Relaxed structures: P42/mnm TaO2(100) on P213 CoSi(110)

8 cells of TaO2(100) on 4 of CoSi(110), with [012] along [1-11]; the film is strained by +0.7% and −4.7% in the plane and +2.7% along its normal. The learned potential PET-MAD placed the film on the substrate, for up to three pairs of terminations. DFT then relaxed up to 6 Å on each side of the interface, with the rest of the substrate held and the rest of the film rigid, and the same atoms of each slab alone.

The interface (64 Co, 80 O, 64 Si and 40 Ta atoms), relaxed in r2SCAN+rVV10:
248
Lattice="4.3759 6.1884 0 -13.1276 6.1884 0 0 0 38.4" pbc="T T F"
Si -10.477 6.063 6.824
Si -6.101 6.063 6.824
Si -1.725 6.063 6.824
Si 2.651 6.063 6.824
Si -7.012 3.649 7.382
Si -2.636 3.649 7.382
Si 1.74 3.649 7.382
Co -8.267 5.526 7.398
Co -3.891 5.526 7.398
Co 0.485 5.526 7.398
Si -7.012 9.838 7.382
Co -8.267 11.714 7.398
Co -4.862 3.165 8.04
Co -0.487 3.165 8.04
Co -9.238 9.353 8.04
Co -4.862 9.353 8.04
Co -2.63 1.526 8.212
Co -11.382 7.715 8.212
Co -7.006 7.715 8.212
Co -2.63 7.715 8.212
Si -0.402 1.011 8.717
Si -9.153 7.2 8.717
Si -4.778 7.2 8.717
Si -0.402 7.2 8.717
Co -10.476 5.308 8.958
Co -6.1 5.308 8.958
Co -1.724 5.308 8.958
Co 2.652 5.308 8.958
Si -8.342 4.651 9.47
Si -3.966 4.651 9.47
Si 0.41 4.651 9.47
Si -8.342 10.839 9.47
Si -6.157 3.07 9.833
Si -1.781 3.07 9.833
Si -10.533 9.258 9.833
Si -6.157 9.258 9.833
Co -3.91 2.43 10.43
Co 0.465 2.43 10.43
Si -11.351 6.781 10.405
Si -6.975 6.781 10.405
Si -2.599 6.781 10.405
Si 1.777 6.781 10.405
Co -8.286 8.618 10.43
Co -3.91 8.618 10.43
Co -9.218 6.191 11.078
Co -4.842 6.191 11.078
Co -0.466 6.191 11.078
Co 3.909 6.191 11.078
Co -7.025 4.641 11.326
Co -2.649 4.641 11.326
Co 1.726 4.641 11.326
Co -7.025 10.829 11.326
Co -1.724 2.203 11.964
Si -4.786 4.063 11.952
Si -0.41 4.063 11.952
Co -10.476 8.391 11.964
Co -6.1 8.391 11.964
Co -1.724 8.391 11.964
Si -9.161 10.252 11.952
Si -4.786 10.252 11.952
Si 0.41 1.547 12.529
Si -8.342 7.736 12.529
Si -3.966 7.736 12.529
Si 0.41 7.736 12.529
Si -10.53 6.188 12.916
Si -6.154 6.188 12.916
Si -1.778 6.188 12.916
Si 2.598 6.188 12.916
Si -6.973 3.672 13.539
Si -2.614 3.675 13.508
Si 1.774 3.664 13.502
Co -8.279 5.528 13.521
Co -3.932 5.548 13.508
Co 0.462 5.544 13.487
Si -6.961 9.852 13.519
Co -8.287 11.728 13.472
Co -0.46 3.087 14.119
Co -9.207 9.273 14.14
Co -4.854 3.099 14.166
Co -4.813 9.284 14.157
Co -2.667 1.536 14.401
Co -11.396 7.735 14.393
Co -7.009 7.721 14.408
Co -2.661 7.736 14.42
Si -0.402 0.946 15.004
Co -10.449 5.298 15.05
Co -1.716 5.313 15.019
Co 2.62 5.279 15.024
Si -9.155 7.144 15.039
Co -6.096 5.311 15.145
Si -4.783 7.168 15.124
Si -0.427 7.175 15.073
Si -3.991 4.647 15.616
Si 0.429 4.653 15.584
Si -8.338 10.856 15.557
Si -8.312 4.659 15.698
Si -1.782 3.017 15.971
Si -6.128 9.243 16.001
Si -10.542 9.279 16.013
Si -6.157 3.12 16.108
Co 0.467 2.419 16.493
Co -8.293 8.629 16.523
Co -3.918 2.426 16.638
Si 1.817 6.763 16.612
Co -3.902 8.671 16.628
Si -11.329 6.769 16.738
Si -2.625 6.795 16.654
Si -6.919 6.731 16.781
Co 3.942 6.193 17.111
Co -2.634 4.585 17.323
Co -9.202 6.226 17.268
Co -0.44 6.186 17.262
Co -7.044 10.799 17.367
Co 1.712 4.613 17.505
Co -4.784 6.141 17.562
Co -7.072 4.69 17.739
Si -0.452 4.013 17.845
Si -9.104 10.246 18.01
Co -6.226 8.426 18.126
Si -4.889 10.256 18.071
Co -1.567 2.101 18.188
Co -1.731 8.365 18.205
Co -10.593 8.487 18.192
Si -4.603 3.977 18.267
Si -8.437 7.897 18.639
Si 0.366 1.21 18.891
Si 0.988 6.98 18.899
Si -2.029 5.902 18.993
O 1.47 5.567 19.844
Ta -6.043 6.236 19.802
O -4.15 3.766 19.931
O -5.418 8.083 19.875
O -2.372 9.017 19.884
Ta -7.149 10.857 19.894
O -8.612 12.271 20.016
O -1.359 4.743 20.097
Ta -8.831 5.431 20.125
O -10.504 6.328 20.086
O -7.874 7.198 20.071
Ta 0.468 3.634 20.256
Ta 3.099 4.454 20.345
Ta -3.535 7.532 20.269
Ta -2.289 2.918 20.355
Ta -0.65 8.209 20.552
O -7.152 5.144 21.272
O -4.611 6.039 21.302
O -8.325 9.911 21.35
O -5.618 10.438 21.323
O -0.681 2.294 21.491
O 2.121 3.039 21.464
O -1.897 6.945 21.546
O -3.25 1.623 21.641
O 0.206 4.809 22.055
O 2.909 5.654 22.07
O -3.642 8.681 22.068
O -5.235 3.289 22.166
O -2.625 4.229 22.201
O -11.928 6.596 22.357
O -9.155 7.361 22.36
O -6.374 8.064 22.365
Ta -0.567 0.95 22.919
Ta -6.956 4.091 22.927
Ta -4.317 4.882 22.912
Ta -1.389 5.649 22.927
Ta -7.982 8.755 22.919
Ta 1.15 6.381 22.956
Ta -10.849 7.987 22.953
Ta -5.145 9.518 22.979
O -8.61 4.841 23.936
O -3.177 6.265 23.942
O -6.94 10.181 23.942
O -2.033 1.65 24.045
O 0.66 2.432 23.974
O -5.899 5.573 23.969
O -0.466 7.061 24.041
O -9.68 9.41 23.97
O -2.338 9.052 24.547
O -3.993 3.631 24.554
O -1.25 4.411 24.558
O 1.514 5.193 24.562
O -10.54 6.769 24.629
O -7.809 7.537 24.626
O -5.067 8.309 24.609
O -8.9 12.145 24.563
Ta -2.317 2.938 25.501
Ta 0.417 3.711 25.501
Ta 3.152 4.485 25.501
Ta -8.881 6.032 25.501
Ta -6.146 6.806 25.501
Ta -3.412 7.579 25.501
Ta -0.677 8.353 25.501
Ta -7.24 11.447 25.501
O -0.644 2.225 26.496
O 2.091 2.999 26.496
O -7.208 5.32 26.496
O -4.473 6.093 26.496
O -1.738 6.867 26.496
O 0.997 7.64 26.496
O -8.302 9.961 26.496
O -5.567 10.735 26.496
O -5.279 3.366 27.081
O -2.544 4.14 27.081
O 0.191 4.913 27.081
O 2.926 5.687 27.081
O -11.843 6.46 27.081
O -9.108 7.234 27.081
O -6.373 8.008 27.081
O -3.638 8.781 27.081
Ta -0.401 1.02 28.024
Ta -6.964 4.114 28.024
Ta -4.229 4.888 28.024
Ta -1.495 5.662 28.024
Ta 1.24 6.435 28.024
Ta -10.793 7.982 28.024
Ta -8.058 8.756 28.024
Ta -5.323 9.529 28.024
O -2.095 1.83 28.963
O 0.64 2.604 28.963
O -8.659 4.925 28.963
O -5.924 5.698 28.963
O -3.189 6.472 28.963
O -0.454 7.245 28.963
O -9.753 9.566 28.963
O -7.018 10.339 28.963
O -4.041 3.922 29.817
O -1.306 4.696 29.817
O 1.429 5.469 29.817
O 4.164 6.243 29.817
O -10.605 7.016 29.817
O -7.87 7.79 29.817
O -5.135 8.564 29.817
O -2.4 9.337 29.817
Ta -2.329 3.029 30.415
Ta 0.405 3.803 30.415
Ta 3.14 4.576 30.415
Ta -8.893 6.123 30.415
Ta -6.158 6.897 30.415
Ta -3.423 7.67 30.415
Ta -0.689 8.444 30.415
Ta -7.252 11.538 30.415
O -3.55 2.148 31.627
O -0.815 2.922 31.627
O 1.92 3.696 31.627
O -10.114 5.243 31.627
O -7.379 6.016 31.627
O -4.644 6.79 31.627
O -1.909 7.563 31.627
O -8.473 10.658 31.627

The strained slab of P42/mnm TaO2(100) alone (80 O and 40 Ta atoms), relaxed in r2SCAN+rVV10:
120
Lattice="4.3759 6.1884 0 -13.1276 6.1884 0 0 0 25.6" pbc="T T F"
O -10.148 5.76 6.451
O -2.113 8.067 6.531
O -3.913 3.145 6.845
O -7.708 7.061 6.767
O -4.906 7.837 6.804
O -0.963 3.69 6.853
O 1.644 4.452 6.886
O -8.731 11.775 6.851
Ta -6.149 6.828 7.767
Ta -6.999 11.358 7.774
Ta -2.359 2.994 7.877
Ta 3.221 4.585 7.896
Ta -0.744 8.14 7.893
Ta -8.903 5.983 7.963
Ta -3.309 7.558 7.963
Ta 0.549 3.337 8.149
O -7.112 5.152 8.527
O 1.081 7.453 8.518
O -8.238 9.842 8.546
O -0.832 1.939 8.606
O -4.464 5.938 8.556
O -1.76 6.493 8.591
O -10.706 9.011 8.554
O -5.428 10.463 8.617
O -11.802 6.367 9.234
O -5.254 3.248 9.292
O -6.363 7.929 9.268
O -2.544 4.115 9.37
O 0.267 4.705 9.368
O 2.919 5.653 9.395
O -9.066 7.209 9.389
O -3.608 8.783 9.386
Ta -0.239 1.029 10.299
Ta -6.857 4.132 10.302
Ta -4.304 4.833 10.303
Ta -1.356 5.641 10.348
Ta 1.158 6.395 10.303
Ta -10.894 7.929 10.274
Ta -7.95 8.767 10.316
Ta -5.397 9.45 10.353
O -2.057 1.704 11.219
O -8.605 4.803 11.226
O -5.899 5.703 11.21
O -3.12 6.361 11.204
O -9.706 9.445 11.216
O -7.005 10.31 11.243
O -0.418 7.21 11.271
O 0.684 2.521 11.377
O -3.969 3.68 11.863
O -1.266 4.405 11.87
O 1.53 5.214 11.858
O -10.523 6.732 11.852
O -7.819 7.541 11.868
O -5.033 8.306 11.888
O -2.319 9.091 11.855
O -8.896 12.161 11.861
Ta -2.302 2.939 12.83
Ta 0.433 3.713 12.83
Ta 3.167 4.487 12.83
Ta -8.866 6.034 12.83
Ta -6.131 6.807 12.83
Ta -3.396 7.581 12.83
Ta -0.661 8.354 12.83
Ta -7.225 11.448 12.83
O -0.629 2.227 13.824
O 2.106 3.001 13.824
O -7.193 5.321 13.824
O -4.458 6.095 13.824
O -1.723 6.869 13.824
O 1.012 7.642 13.824
O -8.287 9.963 13.824
O -5.552 10.736 13.824
O -5.264 3.368 14.41
O -2.529 4.141 14.41
O 0.206 4.915 14.41
O 2.941 5.689 14.41
O -11.827 6.462 14.41
O -9.092 7.236 14.41
O -6.358 8.009 14.41
O -3.623 8.783 14.41
Ta -0.385 1.022 15.353
Ta -6.949 4.116 15.353
Ta -4.214 4.89 15.353
Ta -1.479 5.663 15.353
Ta 1.256 6.437 15.353
Ta -10.778 7.984 15.353
Ta -8.043 8.757 15.353
Ta -5.308 9.531 15.353
O -2.08 1.832 16.292
O 0.655 2.606 16.292
O -8.644 4.926 16.292
O -5.909 5.7 16.292
O -3.174 6.473 16.292
O -0.439 7.247 16.292
O -9.738 9.568 16.292
O -7.003 10.341 16.292
O -4.026 3.924 17.145
O -1.291 4.697 17.145
O 1.444 5.471 17.145
O 4.179 6.245 17.145
O -10.59 7.018 17.145
O -7.855 7.792 17.145
O -5.12 8.565 17.145
O -2.385 9.339 17.145
Ta -2.314 3.031 17.744
Ta 0.421 3.804 17.744
Ta 3.156 4.578 17.744
Ta -8.878 6.125 17.744
Ta -6.143 6.899 17.744
Ta -3.408 7.672 17.744
Ta -0.673 8.446 17.744
Ta -7.237 11.54 17.744
O -3.535 2.15 18.956
O -0.8 2.924 18.956
O 1.935 3.697 18.956
O -10.098 5.244 18.956
O -7.364 6.018 18.956
O -4.629 6.791 18.956
O -1.894 7.565 18.956
O -8.458 10.659 18.956
